Relaxed structures: P63/mmc Ti3Al(10-10) on Fm-3m MgO(100)

2 cells of Ti3Al(10-10) on 6 of MgO(100), with [1-210] along [011]; the film is strained by +3.1% and −4.0% in the plane and −0.2% along its normal. The learned potential PET-MAD placed the film on the substrate, for up to three pairs of terminations. DFT then relaxed up to 6 Å on each side of the interface, with the rest of the substrate held and the rest of the film rigid, and the same atoms of each slab alone.

The interface (12 Al, 54 Mg, 54 O and 36 Ti atoms), relaxed in r2SCAN+rVV10:
156
Lattice="5.9181 0 0 0 8.8772 0 0 0 46.08" pbc="T T F"
Mg 2.956 0 7.026
Mg 5.915 0 7.026
O 1.477 1.479 7.01
O 4.436 1.479 7.01
Mg 2.956 2.959 7.026
Mg 5.915 2.959 7.026
O 1.477 4.438 7.01
O 4.436 4.438 7.01
Mg 2.956 5.918 7.026
Mg 5.915 5.918 7.026
O 1.477 7.397 7.01
O 4.436 7.397 7.01
O 2.956 -0.001 9.133
O 5.915 -0.001 9.133
Mg 1.477 1.479 9.114
Mg 4.436 1.479 9.114
O 2.956 2.958 9.133
O 5.915 2.958 9.133
Mg 1.477 4.439 9.114
Mg 4.436 4.439 9.114
O 2.956 5.918 9.133
O 5.915 5.918 9.133
Mg 1.477 7.397 9.114
Mg 4.436 7.397 9.114
Mg 2.957 0 11.208
Mg 5.916 0 11.208
O 1.478 1.479 11.226
O 4.437 1.479 11.226
Mg 2.957 2.959 11.208
Mg 5.916 2.959 11.208
O 1.478 4.438 11.226
O 4.437 4.438 11.226
Mg 2.957 5.918 11.208
Mg 5.916 5.918 11.208
O 1.478 7.397 11.226
O 4.437 7.397 11.226
O 0 0 13.308
O 2.959 0 13.308
Mg 1.48 1.48 13.308
Mg 4.439 1.48 13.308
O 0 2.959 13.308
O 2.959 2.959 13.308
Mg 1.48 4.439 13.308
Mg 4.439 4.439 13.308
O 0 5.918 13.308
O 2.959 5.918 13.308
Mg 1.48 7.398 13.308
Mg 4.439 7.398 13.308
Mg 0 0 15.401
Mg 2.959 0 15.401
O 1.48 1.48 15.401
O 4.439 1.48 15.401
Mg 0 2.959 15.401
Mg 2.959 2.959 15.401
O 1.48 4.439 15.401
O 4.439 4.439 15.401
Mg 0 5.918 15.401
Mg 2.959 5.918 15.401
O 1.48 7.398 15.401
O 4.439 7.398 15.401
O 0 0 17.493
O 2.959 0 17.493
Mg 1.48 1.48 17.493
Mg 4.439 1.48 17.493
O 0 2.959 17.493
O 2.959 2.959 17.493
Mg 1.48 4.439 17.493
Mg 4.439 4.439 17.493
O 0 5.918 17.493
O 2.959 5.918 17.493
Mg 1.48 7.398 17.493
Mg 4.439 7.398 17.493
Mg 0.001 0 19.605
Mg 2.96 0 19.606
O 1.48 1.457 19.603
O 4.44 1.457 19.603
Mg 0.001 2.937 19.587
Mg 2.96 2.937 19.587
O 1.48 4.438 19.57
O 4.44 4.438 19.57
Mg 0.001 5.94 19.587
Mg 2.96 5.939 19.586
O 1.48 7.42 19.603
O 4.44 7.419 19.603
O 2.96 2.917 21.65
Mg 1.479 4.438 21.604
Mg 4.441 4.438 21.605
O 2.96 5.959 21.649
Mg 1.479 1.473 21.74
Mg 4.441 1.473 21.74
O 0.001 2.916 21.654
O 0.001 5.96 21.654
Mg 1.479 7.403 21.74
Mg 4.441 7.403 21.74
O 0.001 -0.001 21.827
O 2.96 -0.001 21.821
O 1.483 4.438 23.553
O 4.438 4.438 23.554
Mg 2.96 3.091 23.743
Mg 2.96 5.784 23.742
Mg 0.001 3.094 23.76
Mg 0.001 5.782 23.76
O 1.499 1.564 23.959
O 4.423 1.564 23.959
O 1.499 7.311 23.958
O 4.423 7.311 23.959
Mg 2.961 8.876 24.012
Mg 0.002 8.876 24.056
Ti 1.438 1.943 26.014
Ti 4.485 1.942 26.014
Ti 1.439 6.931 26.014
Ti 4.485 6.931 26.014
Al 2.963 4.436 26.707
Ti 0.004 4.436 26.847
Ti 0.003 8.875 27.115
Al 2.962 8.875 27.065
Al 0.004 2.247 28.538
Ti 2.963 2.245 28.506
Al 0.004 6.625 28.537
Ti 2.963 6.628 28.506
Ti 1.431 4.436 29.32
Ti 4.494 4.437 29.32
Ti 1.439 8.874 29.405
Ti 4.486 8.876 29.405
Ti 1.44 2.213 31.082
Ti 4.486 2.221 31.081
Ti 1.44 6.652 31.082
Ti 4.486 6.659 31.081
Al 0.004 4.435 31.869
Ti 2.962 4.437 31.852
Al 0.004 8.873 31.869
Ti 2.962 8.876 31.852
Ti 0.005 2.216 33.538
Al 2.965 2.217 33.521
Ti 0.005 6.655 33.538
Al 2.965 6.656 33.521
Ti 1.523 0.004 34.309
Ti 1.523 4.442 34.309
Ti 4.398 4.43 34.307
Ti 4.398 8.869 34.307
Ti 1.525 2.22 36.046
Ti 4.41 2.216 36.047
Ti 1.525 6.659 36.046
Ti 4.41 6.655 36.047
Ti 0.007 0 36.818
Ti 0.007 4.438 36.818
Al 2.965 4.437 36.788
Al 2.965 8.875 36.788
Ti 2.967 2.215 38.435
Ti 2.967 6.654 38.435
Al 0.008 2.216 38.501
Al 0.008 6.655 38.501
Ti 1.529 4.435 39.158
Ti 4.403 4.437 39.159
Ti 1.529 8.874 39.158
Ti 4.403 8.875 39.159

The strained slab of P63/mmc Ti3Al(10-10) alone (12 Al and 36 Ti atoms), relaxed in r2SCAN+rVV10:
48
Lattice="5.9181 0 0 0 8.8772 0 0 0 26.88" pbc="T T F"
Ti 1.418 2.211 6.938
Ti 4.507 2.211 6.938
Ti 1.418 6.65 6.938
Ti 4.507 6.65 6.938
Al 2.962 4.431 7.563
Al 2.962 8.869 7.563
Ti 0.003 4.43 7.713
Ti 0.003 8.869 7.714
Al 0.003 2.211 9.32
Ti 2.962 2.211 9.258
Al 0.003 6.65 9.32
Ti 2.962 6.65 9.258
Ti 1.434 4.429 10.09
Ti 4.49 4.431 10.089
Ti 1.434 8.868 10.09
Ti 4.49 8.87 10.089
Ti 1.439 2.207 11.828
Ti 4.486 2.215 11.827
Ti 1.439 6.646 11.828
Ti 4.486 6.654 11.827
Al 0.004 4.429 12.614
Ti 2.962 4.431 12.597
Al 0.004 8.867 12.614
Ti 2.962 8.87 12.597
Ti 0.004 2.211 14.283
Al 2.965 2.211 14.266
Ti 0.004 6.649 14.283
Al 2.965 6.65 14.266
Ti 1.523 4.437 15.055
Ti 4.397 4.424 15.053
Ti 1.523 8.875 15.055
Ti 4.397 8.863 15.053
Ti 1.525 2.215 16.791
Ti 4.41 2.211 16.793
Ti 4.41 6.649 16.793
Ti 1.525 6.653 16.791
Al 2.965 4.431 17.534
Al 2.965 8.87 17.534
Ti 0.006 4.432 17.563
Ti 0.006 8.871 17.563
Al 0.008 2.211 19.246
Ti 2.967 2.209 19.181
Al 0.008 6.649 19.246
Ti 2.967 6.648 19.181
Ti 1.529 4.43 19.903
Ti 4.403 4.431 19.904
Ti 1.529 8.868 19.903
Ti 4.403 8.87 19.904

The interface (12 Al, 54 Mg, 54 O and 36 Ti atoms), relaxed in r2SCAN+rVV10:
156
Lattice="5.9181 0 0 0 8.8772 0 0 0 46.08" pbc="T T F"
Mg 2.956 0 6.869
Mg 5.915 0 6.869
O 1.477 1.479 6.853
O 4.436 1.479 6.853
Mg 2.956 2.959 6.869
Mg 5.915 2.959 6.869
O 1.477 4.438 6.853
O 4.436 4.438 6.853
Mg 2.956 5.918 6.869
Mg 5.915 5.918 6.869
O 1.477 7.397 6.853
O 4.436 7.397 6.853
O 2.956 -0.001 8.976
O 5.915 -0.001 8.976
Mg 1.477 1.479 8.957
Mg 4.436 1.479 8.957
O 2.956 2.958 8.976
O 5.915 2.958 8.976
Mg 1.477 4.439 8.957
Mg 4.436 4.439 8.957
O 2.956 5.918 8.976
O 5.915 5.918 8.976
Mg 1.477 7.397 8.957
Mg 4.436 7.397 8.957
Mg 2.957 0 11.052
Mg 5.916 0 11.052
O 1.478 1.479 11.069
O 4.437 1.479 11.069
Mg 2.957 2.959 11.052
Mg 5.916 2.959 11.052
O 1.478 4.438 11.069
O 4.437 4.438 11.069
Mg 2.957 5.918 11.052
Mg 5.916 5.918 11.052
O 1.478 7.397 11.069
O 4.437 7.397 11.069
O 0 0 13.152
O 2.959 0 13.152
Mg 1.48 1.48 13.152
Mg 4.439 1.48 13.152
O 0 2.959 13.152
O 2.959 2.959 13.152
Mg 1.48 4.439 13.152
Mg 4.439 4.439 13.152
O 0 5.918 13.152
O 2.959 5.918 13.152
Mg 1.48 7.398 13.152
Mg 4.439 7.398 13.152
Mg 0 0 15.244
Mg 2.959 0 15.244
O 1.48 1.48 15.244
O 4.439 1.48 15.244
Mg 0 2.959 15.244
Mg 2.959 2.959 15.244
O 1.48 4.439 15.244
O 4.439 4.439 15.244
Mg 0 5.918 15.244
Mg 2.959 5.918 15.244
O 1.48 7.398 15.244
O 4.439 7.398 15.244
O 0 0 17.337
O 2.959 0 17.337
Mg 1.48 1.48 17.337
Mg 4.439 1.48 17.337
O 0 2.959 17.337
O 2.959 2.959 17.337
Mg 1.48 4.439 17.337
Mg 4.439 4.439 17.337
O 0 5.918 17.337
O 2.959 5.918 17.337
Mg 1.48 7.398 17.337
Mg 4.439 7.398 17.337
Mg 0 0 19.44
Mg 2.959 0 19.44
O 4.439 1.466 19.434
Mg 2.962 2.948 19.434
Mg 5.916 2.948 19.434
O 1.48 4.438 19.429
O 4.439 4.438 19.425
Mg 2.962 5.928 19.433
Mg 5.916 5.928 19.433
O 1.48 7.413 19.45
O 4.439 7.411 19.434
O 1.48 1.464 19.45
Mg 4.439 1.473 21.529
O 2.976 2.929 21.515
O 5.902 2.929 21.515
Mg 1.48 4.438 21.479
Mg 4.439 4.438 21.506
O 2.977 5.948 21.514
O 5.901 5.947 21.514
Mg 4.439 7.404 21.528
O 2.996 0 21.624
O 5.882 0 21.625
Mg 1.48 1.468 21.572
Mg 1.48 7.408 21.57
O 1.48 4.438 23.456
O 4.439 4.439 23.519
O 1.48 1.511 23.619
Mg 0.043 3.042 23.624
Mg 2.917 3.042 23.624
Mg 0.044 5.835 23.621
Mg 2.916 5.835 23.621
O 1.48 7.365 23.614
Mg 0.073 8.875 23.848
Mg 2.887 8.875 23.848
O 4.439 1.557 23.982
O 4.439 7.317 23.983
Ti 4.44 1.969 25.973
Ti 4.441 6.896 25.973
Al 1.481 2.134 26.21
Al 1.481 6.724 26.218
Ti 2.984 4.427 26.907
Ti 5.899 4.427 26.907
Ti 2.967 8.869 27.155
Ti 5.914 8.869 27.155
Ti 0.007 2.221 28.727
Ti 2.953 2.22 28.727
Ti 0.006 6.636 28.727
Ti 2.954 6.635 28.727
Al 1.48 4.428 29.443
Ti 4.438 4.428 29.509
Al 1.48 8.866 29.54
Ti 4.438 8.867 29.57
Ti 1.482 2.208 31.195
Al 4.443 2.209 31.178
Ti 1.482 6.647 31.195
Al 4.443 6.648 31.178
Ti 3.001 4.434 31.967
Ti 5.875 4.422 31.965
Ti 3.001 8.873 31.967
Ti 5.875 8.861 31.965
Ti 3.004 2.213 33.699
Ti 5.876 2.205 33.7
Ti 5.876 6.644 33.7
Ti 3.004 6.651 33.699
Ti 1.48 4.429 34.469
Al 4.44 4.427 34.486
Ti 1.48 8.868 34.469
Al 4.44 8.865 34.486
Al 1.482 2.21 36.12
Al 1.482 6.649 36.12
Ti 4.444 2.208 36.15
Ti 4.444 6.646 36.15
Ti 0.021 4.428 36.934
Ti 2.933 4.429 36.929
Ti 0.021 8.866 36.934
Ti 2.933 8.868 36.929
Ti 0.058 2.209 38.602
Ti 2.937 2.213 38.596
Ti 0.058 6.648 38.602
Ti 2.937 6.651 38.596
Al 1.49 4.43 39.428
Ti 4.446 4.43 39.4
Al 1.49 8.868 39.428
Ti 4.446 8.868 39.4

The strained slab of P63/mmc Ti3Al(10-10) alone (12 Al and 36 Ti atoms), relaxed in r2SCAN+rVV10:
48
Lattice="5.9181 0 0 0 8.8772 0 0 0 26.88" pbc="T T F"
Al 1.478 2.205 6.815
Ti 4.446 2.205 6.795
Al 1.48 6.644 6.815
Ti 4.439 6.644 6.795
Ti 0.001 4.425 7.636
Ti 2.963 4.424 7.638
Ti 0.001 8.863 7.636
Ti 2.962 8.863 7.638
Ti 0.024 2.205 9.351
Ti 2.924 2.205 9.352
Ti 0.024 6.644 9.352
Ti 2.924 6.644 9.351
Al 1.475 4.424 10.105
Ti 4.432 4.425 10.139
Al 1.475 8.863 10.105
Ti 4.432 8.863 10.139
Ti 1.476 2.205 11.803
Al 4.437 2.206 11.786
Ti 1.476 6.643 11.803
Al 4.437 6.644 11.786
Ti 2.994 4.431 12.575
Ti 5.869 4.418 12.573
Ti 2.994 8.869 12.575
Ti 5.869 8.857 12.573
Ti 2.998 2.209 14.307
Ti 5.87 2.201 14.308
Ti 2.998 6.648 14.307
Ti 5.87 6.64 14.308
Ti 1.474 4.426 15.078
Al 4.434 4.423 15.095
Ti 1.474 8.864 15.078
Al 4.434 8.862 15.095
Al 1.476 2.207 16.729
Al 1.476 6.645 16.729
Ti 4.438 2.204 16.759
Ti 4.438 6.643 16.759
Ti 0.014 4.424 17.542
Ti 2.927 4.425 17.537
Ti 0.014 8.863 17.542
Ti 2.927 8.864 17.537
Ti 0.052 2.206 19.21
Ti 2.931 2.209 19.204
Ti 0.052 6.644 19.21
Ti 2.931 6.648 19.204
Al 1.484 4.426 20.037
Ti 4.44 4.426 20.008
Al 1.484 8.865 20.037
Ti 4.44 8.865 20.008
